Relaxed crystal structures

Zr3Si (P42/n), relaxed in r2SCAN:
{"group": "P4_2/n", "origin": 2, "cell": {"a": 11.025, "c": 5.444}, "sites": [["Zr", "8g", 0.0338, 0.5707, 0.2403], ["Zr", "8g", 0.1121, 0.2223, 0.0275], ["Zr", "8g", 0.1417, 0.6678, 0.7178], ["Si", "8g", 0.0448, 0.2077, 0.5374]]}

Zr3As (P42/n), relaxed in r2SCAN:
{"group": "P4_2/n", "origin": 2, "cell": {"a": 11.022, "c": 5.471}, "sites": [["Zr", "8g", 0.0347, 0.5689, 0.2385], ["Zr", "8g", 0.1107, 0.2234, 0.0337], ["Zr", "8g", 0.1445, 0.6667, 0.7124], ["As", "8g", 0.0443, 0.2096, 0.5388]]}

Zr3Ge (P42/n), relaxed in r2SCAN:
{"group": "P4_2/n", "origin": 2, "cell": {"a": 11.108, "c": 5.475}, "sites": [["Zr", "8g", 0.0342, 0.5701, 0.2425], ["Zr", "8g", 0.1106, 0.2229, 0.0287], ["Zr", "8g", 0.1434, 0.6682, 0.7174], ["Ge", "8g", 0.0454, 0.2083, 0.5371]]}

Zr3S (P42/n), relaxed in r2SCAN:
{"group": "P4_2/n", "origin": 2, "cell": {"a": 10.727, "c": 5.369}, "sites": [["Zr", "8g", 0.0361, 0.569, 0.2303], ["Zr", "8g", 0.1121, 0.2242, 0.0297], ["Zr", "8g", 0.1446, 0.6628, 0.703], ["S", "8g", 0.0426, 0.212, 0.5397]]}

Zr3Ga (P42/n), relaxed in r2SCAN:
{"group": "P4_2/n", "origin": 2, "cell": {"a": 11.156, "c": 5.496}, "sites": [["Zr", "8g", 0.0342, 0.5709, 0.2456], ["Zr", "8g", 0.1097, 0.2218, 0.0274], ["Zr", "8g", 0.1443, 0.6673, 0.7191], ["Ga", "8g", 0.0466, 0.2083, 0.5368]]}
